Relaxed structures: Mg5P8

In Mg5P8, one Mg atom in 20 (site 3 of 3) was replaced by Be or Na. All runs used one cell of 52 atoms, in which the atoms and the lattice relaxed.

Be substituting for Mg (site 3 of 3) in Mg5P8 (C2/m), 1 in 20, relaxed in r2SCAN (doubtful: the result may have an error that comes from the set-up or the analysis):
{"group": "C2", "cell": {"a": 17.039, "b": 11.124, "c": 12.736, "beta": 128.37}, "sites": [["Be", "2a", 0, 0.6483, 0], ["Mg", "2a", 0, 0.9218, 0], ["Mg", "2b", 0, 0.5811, 0.5], ["Mg", "2b", 0, 0.9113, 0.5], ["Mg", "4c", 0.0006, 0.4171, 0.2446], ["Mg", "4c", 0.0015, 0.0833, 0.2531], ["Mg", "4c", 0.246, 0.4182, 0.1193], ["Mg", "4c", 0.2472, 0.0758, 0.1252], ["Mg", "4c", 0.2486, 0.5802, 0.3716], ["Mg", "4c", 0.2489, 0.4227, 0.6246], ["Mg", "4c", 0.2491, 0.2494, 0.8735], ["Mg", "4c", 0.2494, 0.7493, 0.6258], ["P", "4c", 0.0833, 0.7513, 0.3178], ["P", "4c", 0.0837, 0.7457, 0.8254], ["P", "4c", 0.0839, 0.2492, 0.5702], ["P", "4c", 0.0847, 0.2478, 0.0709], ["P", "4c", 0.1072, 0.5918, 0.9454], ["P", "4c", 0.1201, 0.7485, 0.1843], ["P", "4c", 0.1218, 0.0854, 0.1836], ["P", "4c", 0.1219, 0.412, 0.683], ["P", "4c", 0.1226, 0.9107, 0.4333], ["P", "4c", 0.1227, 0.0868, 0.6824], ["P", "4c", 0.1228, 0.2434, 0.9394], ["P", "4c", 0.1231, 0.5894, 0.431], ["P", "4c", 0.1238, 0.7396, 0.697], ["P", "4c", 0.1244, 0.9123, 0.9318], ["P", "4c", 0.1248, 0.2525, 0.4432], ["P", "4c", 0.1275, 0.4064, 0.1862]]}

Be substituting for Mg (site 3 of 3) in Mg5P8 (C2/m), 1 in 20, relaxed in PBEsol:
{"group": "C2", "cell": {"a": 16.966, "b": 11.005, "c": 12.651, "beta": 128.28}, "sites": [["Be", "2a", 0, 0.6328, 0], ["Mg", "2a", 0, 0.9193, 0], ["Mg", "2b", 0, 0.5826, 0.5], ["Mg", "2b", 0, 0.911, 0.5], ["Mg", "4c", 0.0005, 0.4173, 0.2455], ["Mg", "4c", 0.0017, 0.0837, 0.2539], ["Mg", "4c", 0.2473, 0.4191, 0.119], ["Mg", "4c", 0.248, 0.0762, 0.1241], ["Mg", "4c", 0.2491, 0.578, 0.3741], ["Mg", "4c", 0.2494, 0.2532, 0.3715], ["Mg", "4c", 0.2495, 0.2503, 0.8731], ["Mg", "4c", 0.2499, 0.9211, 0.3732], ["P", "4c", 0.0839, 0.7458, 0.8257], ["P", "4c", 0.0839, 0.7495, 0.3181], ["P", "4c", 0.0842, 0.2491, 0.5704], ["P", "4c", 0.0848, 0.2497, 0.0705], ["P", "4c", 0.1081, 0.5895, 0.9469], ["P", "4c", 0.119, 0.7427, 0.1814], ["P", "4c", 0.1218, 0.4142, 0.6833], ["P", "4c", 0.122, 0.4165, 0.177], ["P", "4c", 0.1221, 0.0863, 0.1855], ["P", "4c", 0.1223, 0.0846, 0.6827], ["P", "4c", 0.1224, 0.9149, 0.9315], ["P", "4c", 0.1227, 0.912, 0.4333], ["P", "4c", 0.1229, 0.5873, 0.4339], ["P", "4c", 0.1231, 0.2435, 0.9377], ["P", "4c", 0.1243, 0.7411, 0.6958], ["P", "4c", 0.1252, 0.2516, 0.4416]]}

Be substituting for Mg (site 3 of 3) in Mg5P8 (C2/m), 1 in 20, relaxed in HISS (doubtful: the result may have an error that comes from the set-up or the analysis):
{"group": "C2", "cell": {"a": 17.009, "b": 11.101, "c": 12.706, "beta": 128.37}, "sites": [["Be", "2a", 0, 0.6496, 0], ["Mg", "2a", 0, 0.9226, 0], ["Mg", "2b", 0, 0.5812, 0.5], ["Mg", "2b", 0, 0.911, 0.5], ["Mg", "4c", 0.0008, 0.4173, 0.2442], ["Mg", "4c", 0.0016, 0.0832, 0.2537], ["Mg", "4c", 0.2454, 0.4169, 0.1181], ["Mg", "4c", 0.246, 0.0754, 0.1261], ["Mg", "4c", 0.2482, 0.5819, 0.3708], ["Mg", "4c", 0.2486, 0.4226, 0.6241], ["Mg", "4c", 0.2491, 0.2489, 0.8733], ["Mg", "4c", 0.2492, 0.7496, 0.6254], ["P", "4c", 0.0821, 0.7516, 0.3166], ["P", "4c", 0.0823, 0.7451, 0.825], ["P", "4c", 0.0826, 0.2497, 0.5693], ["P", "4c", 0.0833, 0.2474, 0.0698], ["P", "4c", 0.1059, 0.5928, 0.9455], ["P", "4c", 0.1197, 0.75, 0.185], ["P", "4c", 0.1208, 0.0864, 0.1827], ["P", "4c", 0.1214, 0.4112, 0.6821], ["P", "4c", 0.122, 0.9097, 0.4324], ["P", "4c", 0.122, 0.2422, 0.9399], ["P", "4c", 0.1224, 0.0884, 0.6814], ["P", "4c", 0.1231, 0.5909, 0.4299], ["P", "4c", 0.1236, 0.7382, 0.6988], ["P", "4c", 0.1242, 0.9108, 0.9308], ["P", "4c", 0.1243, 0.2531, 0.444], ["P", "4c", 0.1279, 0.4044, 0.1864]]}

Na substituting for Mg (site 3 of 3) in Mg5P8 (C2/m), 1 in 20, relaxed in r2SCAN:
{"group": "C2", "cell": {"a": 17.225, "b": 11.11, "c": 12.895, "beta": 128.63}, "sites": [["Mg", "2a", 0, 0.9129, 0], ["Mg", "2b", 0, 0.583, 0.5], ["Mg", "2b", 0, 0.9177, 0.5], ["Mg", "4c", 0.0005, 0.4167, 0.7515], ["Mg", "4c", 0.0007, 0.0834, 0.7514], ["Mg", "4c", 0.2483, 0.4209, 0.6202], ["Mg", "4c", 0.2484, 0.7465, 0.6232], ["Mg", "4c", 0.2488, 0.0819, 0.1277], ["Mg", "4c", 0.2489, 0.5849, 0.372], ["Mg", "4c", 0.2494, 0.4173, 0.1277], ["Mg", "4c", 0.2499, 0.2479, 0.8781], ["Na", "2a", 0, 0.5836, 0], ["P", "4c", 0.0834, 0.2504, 0.568], ["P", "4c", 0.0837, 0.7527, 0.319], ["P", "4c", 0.0837, 0.2496, 0.0703], ["P", "4c", 0.0838, 0.7484, 0.8173], ["P", "4c", 0.1202, 0.7518, 0.6867], ["P", "4c", 0.1209, 0.2509, 0.4387], ["P", "4c", 0.1211, 0.0849, 0.1791], ["P", "4c", 0.1216, 0.9134, 0.4332], ["P", "4c", 0.1217, 0.251, 0.9417], ["P", "4c", 0.1226, 0.4107, 0.6827], ["P", "4c", 0.1233, 0.5893, 0.4307], ["P", "4c", 0.1235, 0.0898, 0.6832], ["P", "4c", 0.1245, 0.9094, 0.9317], ["P", "4c", 0.1284, 0.7604, 0.1988], ["P", "4c", 0.1292, 0.4034, 0.194], ["P", "4c", 0.1293, 0.5857, 0.9279]]}

Na substituting for Mg (site 3 of 3) in Mg5P8 (C2/m), 1 in 20, relaxed in PBEsol:
{"group": "C2", "cell": {"a": 17.135, "b": 11.026, "c": 12.803, "beta": 128.42}, "sites": [["Mg", "2a", 0, 0.9128, 0], ["Mg", "2b", 0, 0.5827, 0.5], ["Mg", "2b", 0, 0.9178, 0.5], ["Mg", "4c", 0.0007, 0.0837, 0.7516], ["Mg", "4c", 0.0007, 0.4162, 0.7515], ["Mg", "4c", 0.2478, 0.4221, 0.6192], ["Mg", "4c", 0.2481, 0.746, 0.6227], ["Mg", "4c", 0.2487, 0.0816, 0.1283], ["Mg", "4c", 0.249, 0.5846, 0.3722], ["Mg", "4c", 0.2496, 0.4178, 0.1284], ["Mg", "4c", 0.2499, 0.2475, 0.8781], ["Na", "2a", 0, 0.5842, 0], ["P", "4c", 0.0837, 0.2501, 0.5683], ["P", "4c", 0.0838, 0.753, 0.3189], ["P", "4c", 0.0839, 0.2497, 0.0709], ["P", "4c", 0.0843, 0.7484, 0.8179], ["P", "4c", 0.1203, 0.7518, 0.6852], ["P", "4c", 0.1204, 0.083, 0.1796], ["P", "4c", 0.121, 0.9151, 0.4338], ["P", "4c", 0.1215, 0.2509, 0.4374], ["P", "4c", 0.1221, 0.5876, 0.4303], ["P", "4c", 0.1222, 0.412, 0.6835], ["P", "4c", 0.1223, 0.2512, 0.9408], ["P", "4c", 0.1228, 0.0879, 0.6837], ["P", "4c", 0.1241, 0.9113, 0.9323], ["P", "4c", 0.1288, 0.405, 0.1955], ["P", "4c", 0.1293, 0.5834, 0.9283], ["P", "4c", 0.1294, 0.7616, 0.198]]}
